Relaxed structures: Fm-3m Al(111) on F-43m ErNiSb(110)

16 cells of Al(111) on 4 of ErNiSb(110), with [21-3] along [1-1-2]; the film is strained by +3.2% and −2.3% in the plane and −0.1% along its normal. The learned potential PET-MAD placed the film on the substrate, for up to three pairs of terminations. DFT then relaxed up to 6 Å on each side of the interface, with the rest of the substrate held and the rest of the film rigid, and the same atoms of each slab alone.

The interface (Al96Er40Ni40Sb40), relaxed in r2SCAN+rVV10:
216
Lattice="4.4206 6.2516 0 -13.2617 6.2516 0 0 0 48" pbc="T T F"
Er -6.634 3.178 6.936
Er -2.213 3.178 6.936
Er 2.207 3.178 6.936
Sb -11.052 6.313 6.881
Sb -6.631 6.313 6.881
Sb -2.211 6.313 6.881
Sb 2.21 6.313 6.881
Er -6.634 9.43 6.936
Ni -0.003 1.495 7.133
Ni -8.845 7.746 7.133
Ni -4.424 7.746 7.133
Ni -0.003 7.746 7.133
Er 0 0.001 9.207
Sb -4.423 3.139 9.182
Sb -0.002 3.139 9.182
Ni -6.631 4.663 9.201
Ni -2.211 4.662 9.201
Ni 2.21 4.663 9.201
Er -8.841 6.253 9.207
Er -4.42 6.253 9.207
Er 0 6.253 9.207
Sb -8.843 9.39 9.182
Sb -4.423 9.39 9.182
Ni -6.631 10.914 9.201
Ni 0 1.563 11.446
Er -6.631 3.126 11.446
Er -2.21 3.126 11.446
Er 2.21 3.126 11.446
Sb -11.051 6.252 11.446
Sb -6.631 6.252 11.446
Sb -2.21 6.252 11.446
Sb 2.21 6.252 11.446
Ni -8.841 7.815 11.446
Ni -4.421 7.815 11.446
Ni 0 7.815 11.446
Er -6.631 9.377 11.446
Er 0 0 13.656
Sb -4.421 3.126 13.656
Sb 0 3.126 13.656
Ni -6.631 4.689 13.656
Ni -2.21 4.689 13.656
Ni 2.21 4.689 13.656
Er -8.841 6.252 13.656
Er -4.421 6.252 13.656
Er 0 6.252 13.656
Sb -8.841 9.377 13.656
Sb -4.421 9.377 13.656
Ni -6.631 10.94 13.656
Ni 0 1.563 15.867
Er -6.631 3.126 15.867
Er -2.21 3.126 15.867
Er 2.21 3.126 15.867
Sb -11.051 6.252 15.867
Sb -6.631 6.252 15.867
Sb -2.21 6.252 15.867
Sb 2.21 6.252 15.867
Ni -8.841 7.815 15.867
Ni -4.421 7.815 15.867
Ni 0 7.815 15.867
Er -6.631 9.377 15.867
Er 0 0 18.077
Sb -4.421 3.126 18.077
Sb 0 3.126 18.077
Ni -6.631 4.689 18.077
Ni -2.21 4.689 18.077
Ni 2.21 4.689 18.077
Er -8.841 6.252 18.077
Er -4.421 6.252 18.077
Er 0 6.252 18.077
Sb -8.841 9.377 18.077
Sb -4.421 9.377 18.077
Ni -6.631 10.94 18.077
Ni 0 1.563 20.287
Er -6.631 3.126 20.287
Er -2.21 3.126 20.287
Er 2.21 3.126 20.287
Sb -11.051 6.252 20.287
Sb -6.631 6.252 20.287
Sb -2.21 6.252 20.287
Sb 2.21 6.252 20.287
Ni -8.841 7.815 20.287
Ni -4.421 7.815 20.287
Ni 0 7.815 20.287
Er -6.631 9.377 20.287
Sb -4.432 3.112 22.525
Sb 0.018 3.128 22.526
Ni -6.635 4.668 22.488
Ni -2.207 4.677 22.525
Ni 2.218 4.685 22.495
Er -8.857 6.242 22.465
Er -4.409 6.229 22.491
Er -0.017 6.244 22.505
Er -13.241 6.253 22.477
Sb -8.847 9.374 22.523
Sb -4.42 9.36 22.525
Ni -6.633 10.92 22.488
Sb -6.692 6.312 24.607
Sb 2.26 6.326 24.614
Ni 0.018 1.582 24.707
Sb -11.036 6.324 24.659
Ni -8.847 7.812 24.689
Ni -4.428 7.767 24.657
Ni 0.009 7.797 24.695
Er -6.631 3.207 24.808
Er -2.194 3.206 24.76
Er 2.227 3.219 24.82
Sb -2.219 6.286 24.813
Er -6.652 9.482 24.79
Sb -4.323 2.959 26.883
Er -8.846 5.875 26.915
Er -4.729 6.006 26.875
Er 0.251 6.022 26.879
Sb -8.82 9.085 26.95
Sb -4.452 9.07 26.856
Er -8.771 12.197 26.861
Sb -0.059 2.929 26.962
Ni -2.276 4.718 27.466
Ni 2.231 3.992 27.725
Ni -6.648 3.452 27.903
Ni -6.561 10.128 27.921
Al -11.337 5.928 29.329
Al -5.939 7.82 29.257
Al -6.651 5.197 29.395
Al -1.313 6.206 29.43
Al -0.17 1.521 29.468
Al -2.122 3.515 29.534
Al -3.177 8.217 29.519
Al -10.673 8.645 29.471
Al -5.003 2.817 29.581
Al 0.679 4.362 29.553
Al 3.292 5.185 29.55
Al -3.919 5.562 29.636
Al 1.385 7.143 29.576
Al -4.86 10.412 29.574
Al -8.659 6.921 29.701
Al -7.923 9.609 29.731
Al -4.751 8.717 31.745
Al 0.996 2.807 31.795
Al -3.695 4.003 31.843
Al -0.926 4.766 31.806
Al 1.818 5.567 31.844
Al -5.594 6.001 31.831
Al -13.054 6.334 31.83
Al -2.829 6.742 31.848
Al -10.32 7.147 31.843
Al -0.125 7.518 31.845
Al -1.739 2.036 31.863
Al -6.456 3.259 31.883
Al -8.31 5.248 31.865
Al -7.472 7.973 31.883
Al -9.501 9.877 31.864
Al -6.65 10.717 31.873
Al -3.332 2.448 34.169
Al -0.569 3.23 34.169
Al 2.194 4.011 34.169
Al -5.266 4.402 34.169
Al -2.503 5.183 34.169
Al -9.963 5.574 34.169
Al 0.26 5.965 34.169
Al -7.2 6.355 34.169
Al 3.022 6.746 34.169
Al -4.437 7.137 34.169
Al -11.897 7.527 34.169
Al -1.674 7.918 34.169
Al -9.134 8.309 34.169
Al -6.371 9.09 34.169
Al -3.608 9.872 34.169
Al -8.305 11.044 34.169
Al -0.201 1.667 36.464
Al -4.898 2.839 36.464
Al -2.135 3.62 36.464
Al 0.628 4.402 36.464
Al -6.832 4.792 36.464
Al 3.391 5.183 36.464
Al -4.069 5.574 36.464
Al -11.529 5.965 36.464
Al -1.306 6.355 36.464
Al -8.766 6.746 36.464
Al 1.457 7.137 36.464
Al -6.003 7.528 36.464
Al -3.24 8.309 36.464
Al -10.7 8.7 36.464
Al -7.937 9.481 36.464
Al -5.174 10.263 36.464
Al -1.787 2.028 38.752
Al 0.975 2.809 38.752
Al -6.484 3.2 38.752
Al -3.721 3.981 38.752
Al -0.959 4.763 38.752
Al -8.418 5.154 38.752
Al 1.804 5.544 38.752
Al -5.655 5.935 38.752
Al -13.115 6.326 38.752
Al -2.893 6.716 38.752
Al -10.352 7.107 38.752
Al -0.13 7.498 38.752
Al -7.59 7.889 38.752
Al -4.827 8.67 38.752
Al -9.524 9.842 38.752
Al -6.761 10.624 38.752
Al -3.368 2.408 41.067
Al -0.605 3.189 41.067
Al 2.158 3.971 41.067
Al -5.302 4.361 41.067
Al -2.539 5.143 41.067
Al -9.998 5.534 41.067
Al 0.224 5.924 41.067
Al -7.236 6.315 41.067
Al 2.987 6.706 41.067
Al -4.473 7.096 41.067
Al -11.932 7.487 41.067
Al -1.71 7.878 41.067
Al -9.17 8.268 41.067
Al -6.407 9.05 41.067
Al -3.644 9.831 41.067
Al -8.341 11.004 41.067

The strained slab of Fm-3m Al(111) alone (Al96), relaxed in r2SCAN+rVV10:
96
Lattice="4.4206 6.2516 0 -13.2617 6.2516 0 0 0 25.6" pbc="T T F"
Al -0.121 1.698 7.043
Al -4.818 2.87 7.043
Al -2.055 3.652 7.042
Al 0.708 4.433 7.043
Al -6.752 4.824 7.043
Al 3.471 5.214 7.043
Al -3.989 5.606 7.043
Al -11.449 5.996 7.043
Al -1.226 6.387 7.043
Al -8.686 6.777 7.043
Al 1.537 7.168 7.043
Al -5.923 7.559 7.043
Al -3.16 8.341 7.043
Al -10.62 8.731 7.043
Al -7.857 9.512 7.043
Al -5.094 10.294 7.043
Al -1.73 2.059 9.337
Al 1.032 2.841 9.337
Al -6.427 3.231 9.337
Al -3.665 4.013 9.337
Al -0.902 4.794 9.337
Al -8.361 5.185 9.337
Al 1.861 5.576 9.337
Al -5.598 5.966 9.337
Al -13.058 6.357 9.337
Al -2.836 6.748 9.337
Al -10.295 7.139 9.337
Al -0.073 7.529 9.337
Al -7.532 7.92 9.337
Al -4.77 8.701 9.337
Al -9.466 9.874 9.337
Al -6.704 10.655 9.337
Al -3.315 2.437 11.651
Al -0.552 3.218 11.651
Al 2.211 4 11.651
Al -5.249 4.391 11.651
Al -2.486 5.172 11.651
Al -9.946 5.563 11.651
Al 0.277 5.954 11.651
Al -7.183 6.344 11.651
Al 3.04 6.735 11.651
Al -4.42 7.126 11.651
Al -11.88 7.516 11.651
Al -1.657 7.907 11.651
Al -9.117 8.298 11.651
Al -6.354 9.079 11.651
Al -3.591 9.861 11.651
Al -8.288 11.033 11.651
Al -0.184 1.656 13.946
Al -4.881 2.828 13.946
Al -2.118 3.609 13.946
Al 0.645 4.391 13.946
Al -6.815 4.781 13.946
Al 3.408 5.172 13.946
Al -4.052 5.563 13.946
Al -11.511 5.954 13.946
Al -1.289 6.344 13.946
Al -8.749 6.735 13.946
Al 1.474 7.126 13.946
Al -5.986 7.516 13.946
Al -3.223 8.298 13.946
Al -10.682 8.689 13.946
Al -7.92 9.47 13.946
Al -5.157 10.252 13.946
Al -1.77 2.017 16.234
Al 0.993 2.798 16.234
Al -6.467 3.189 16.234
Al -3.704 3.97 16.234
Al -0.942 4.752 16.234
Al -8.401 5.142 16.234
Al 1.821 5.533 16.234
Al -5.638 5.924 16.234
Al -13.098 6.315 16.234
Al -2.876 6.705 16.234
Al -10.335 7.096 16.234
Al -0.113 7.487 16.234
Al -7.572 7.878 16.234
Al -4.809 8.659 16.234
Al -9.506 9.831 16.234
Al -6.744 10.613 16.234
Al -3.35 2.397 18.549
Al -0.588 3.178 18.549
Al 2.175 3.959 18.549
Al -5.284 4.35 18.549
Al -2.522 5.132 18.549
Al -9.981 5.522 18.549
Al 0.241 5.913 18.549
Al -7.218 6.304 18.549
Al 3.004 6.694 18.549
Al -4.456 7.085 18.549
Al -11.915 7.476 18.549
Al -1.693 7.867 18.549
Al -9.152 8.257 18.549
Al -6.39 9.039 18.549
Al -3.627 9.82 18.549
Al -8.324 10.992 18.549
